Relaxed structures: Ti10Ga3As3

One point defect at a time was put into Ti10Ga3As3: Ti vacancy (next to 3 As, 3 Ga and 2 Ti); Ga-on-Ti antisite (next to 3 As, 3 Ga and 2 Ti); Ti interstitial. The perfect cell has 48 atoms. Its lattice was held, and the atoms relaxed.

A neutral Ti vacancy (next to 3 As, 3 Ga and 2 Ti) in Ti10Ga3As3 (P-62m), 48-atom cell, relaxed in r2SCAN:
{"group": "R3", "cell": {"a": 13.07, "c": 15.559}, "sites": [["As", "9b", 0.2024, 0.073, 0.1646], ["As", "9b", 0.203, 0.0728, 0.5], ["As", "9b", 0.2034, 0.0749, 0.8332], ["Ga", "9b", 0.0714, 0.1992, 0.0036], ["Ga", "9b", 0.0735, 0.2033, 0.667], ["Ga", "9b", 0.0744, 0.2025, 0.332], ["Ti", "3a", 0, 0, 0.2408], ["Ti", "3a", 0, 0, 0.4158], ["Ti", "3a", 0, 0, 0.5839], ["Ti", "3a", 0, 0, 0.7507], ["Ti", "3a", 0, 0, 0.9212], ["Ti", "9b", 0.0002, 0.3334, 0.0834], ["Ti", "9b", 0.0004, 0.332, 0.917], ["Ti", "9b", 0.0815, 0.5841, 0.8336], ["Ti", "9b", 0.0819, 0.8315, 0.4997], ["Ti", "9b", 0.0829, 0.582, 0.5014], ["Ti", "9b", 0.1638, 0.7491, 0.6652], ["Ti", "9b", 0.1664, 0.7499, 0.3335], ["Ti", "9b", 0.1674, 0.7522, 0.0005]]}

A neutral Ti vacancy (next to 3 As, 3 Ga and 2 Ti) in Ti10Ga3As3 (P-62m), 48-atom cell, relaxed in PBEsol:
{"group": "R3", "cell": {"a": 12.979, "c": 15.411}, "sites": [["As", "9b", 0.202, 0.0724, 0.164], ["As", "9b", 0.2028, 0.0724, 0.5001], ["As", "9b", 0.2034, 0.0748, 0.8333], ["Ga", "9b", 0.0703, 0.1983, 0.0043], ["Ga", "9b", 0.0726, 0.2029, 0.667], ["Ga", "9b", 0.0737, 0.2021, 0.3319], ["Ti", "3a", 0, 0, 0.2405], ["Ti", "3a", 0, 0, 0.4158], ["Ti", "3a", 0, 0, 0.5838], ["Ti", "3a", 0, 0, 0.7509], ["Ti", "3a", 0, 0, 0.9204], ["Ti", "9b", 0, 0.333, 0.4168], ["Ti", "9b", 0.0005, 0.3319, 0.9169], ["Ti", "9b", 0.0809, 0.5845, 0.8339], ["Ti", "9b", 0.0816, 0.8312, 0.4998], ["Ti", "9b", 0.0827, 0.5819, 0.5017], ["Ti", "9b", 0.1624, 0.7485, 0.6649], ["Ti", "9b", 0.1658, 0.7495, 0.3335], ["Ti", "9b", 0.1671, 0.7521, 0.0002]]}

A neutral Ga-on-Ti antisite (next to 3 As, 3 Ga and 2 Ti) in Ti10Ga3As3 (P-62m), 48-atom cell, relaxed in r2SCAN:
{"group": "R3", "cell": {"a": 13.07, "c": 15.559}, "sites": [["As", "9b", 0.2004, 0.4578, 0.838], ["As", "9b", 0.203, 0.4633, 0.1659], ["As", "9b", 0.203, 0.4626, 0.499], ["Ga", "3a", 0, 0, 0.075], ["Ga", "9b", 0.0731, 0.203, 0.3333], ["Ga", "9b", 0.074, 0.2031, 0.6674], ["Ga", "9b", 0.0745, 0.2047, 0.9993], ["Ti", "3a", 0, 0, 0.2436], ["Ti", "3a", 0, 0, 0.4152], ["Ti", "3a", 0, 0, 0.5838], ["Ti", "3a", 0, 0, 0.7495], ["Ti", "3a", 0, 0, 0.9136], ["Ti", "9b", 0.0009, 0.3361, 0.2509], ["Ti", "9b", 0.0021, 0.335, 0.7505], ["Ti", "9b", 0.0818, 0.8337, 0.8339], ["Ti", "9b", 0.0819, 0.8315, 0.5006], ["Ti", "9b", 0.0839, 0.5827, 0.8336], ["Ti", "9b", 0.1658, 0.7496, 0.0017], ["Ti", "9b", 0.1663, 0.751, 0.6667], ["Ti", "9b", 0.1664, 0.7502, 0.3323]]}

A neutral Ga-on-Ti antisite (next to 3 As, 3 Ga and 2 Ti) in Ti10Ga3As3 (P-62m), 48-atom cell, relaxed in PBEsol:
{"group": "R3", "cell": {"a": 12.979, "c": 15.411}, "sites": [["As", "9b", 0.2004, 0.4583, 0.8379], ["As", "9b", 0.2029, 0.4627, 0.499], ["As", "9b", 0.2029, 0.4635, 0.1659], ["Ga", "3a", 0, 0, 0.0754], ["Ga", "9b", 0.0723, 0.2027, 0.3334], ["Ga", "9b", 0.0734, 0.2028, 0.6674], ["Ga", "9b", 0.0739, 0.2045, 0.9991], ["Ti", "3a", 0, 0, 0.2441], ["Ti", "3a", 0, 0, 0.4157], ["Ti", "3a", 0, 0, 0.5837], ["Ti", "3a", 0, 0, 0.7495], ["Ti", "3a", 0, 0, 0.9132], ["Ti", "9b", 0.0009, 0.3361, 0.2507], ["Ti", "9b", 0.0021, 0.335, 0.7506], ["Ti", "9b", 0.0817, 0.8333, 0.8339], ["Ti", "9b", 0.0817, 0.8312, 0.5007], ["Ti", "9b", 0.0833, 0.5828, 0.8336], ["Ti", "9b", 0.1652, 0.7492, 0.0015], ["Ti", "9b", 0.1657, 0.7507, 0.6668], ["Ti", "9b", 0.1659, 0.7499, 0.3323]]}

A neutral Ti interstitial in Ti10Ga3As3 (P-62m), 48-atom cell, relaxed in r2SCAN:
{"group": "R3m", "cell": {"a": 13.07, "c": 15.559}, "sites": [["As", "9b", 0.2032, 0.4064, 0.1625], ["As", "9b", 0.2047, 0.4094, 0.4992], ["As", "9b", 0.2051, 0.4103, 0.8343], ["Ga", "9b", 0.0738, 0.5369, 0.6692], ["Ga", "9b", 0.0799, 0.54, 0.3347], ["Ga", "9b", 0.0803, 0.5401, 0.0002], ["Ti", "3a", 0, 0, 0.7425], ["Ti", "9b", 0.0832, 0.1663, 0.5007], ["Ti", "9b", 0.0834, 0.1668, 0.167], ["Ti", "9b", 0.0894, 0.1788, 0.8421], ["Ti", "9b", 0.1664, 0.0832, 0.3336], ["Ti", "9b", 0.1685, 0.0843, 0.0017], ["Ti", "9b", 0.187, 0.0935, 0.6567], ["Ti", "18c", 0.0001, 0.3334, 0.4166], ["Ti", "18c", 0.0004, 0.3346, 0.2503]]}

A neutral Ti interstitial in Ti10Ga3As3 (P-62m), 48-atom cell, relaxed in PBEsol:
{"group": "R3m", "cell": {"a": 12.979, "c": 15.411}, "sites": [["As", "9b", 0.2031, 0.4062, 0.1624], ["As", "9b", 0.2042, 0.4084, 0.4995], ["As", "9b", 0.2049, 0.4099, 0.8342], ["Ga", "9b", 0.073, 0.5365, 0.6693], ["Ga", "9b", 0.0789, 0.5394, 0.3345], ["Ga", "9b", 0.0797, 0.5398, 0.0003], ["Ti", "3a", 0, 0, 0.7419], ["Ti", "9b", 0.0827, 0.1654, 0.5008], ["Ti", "9b", 0.0832, 0.1664, 0.1671], ["Ti", "9b", 0.0889, 0.1778, 0.842], ["Ti", "9b", 0.1657, 0.0828, 0.3334], ["Ti", "9b", 0.1678, 0.0839, 0.0016], ["Ti", "9b", 0.1863, 0.0931, 0.6569], ["Ti", "18c", 0.0003, 0.3336, 0.4168], ["Ti", "18c", 0.0005, 0.3345, 0.2502]]}
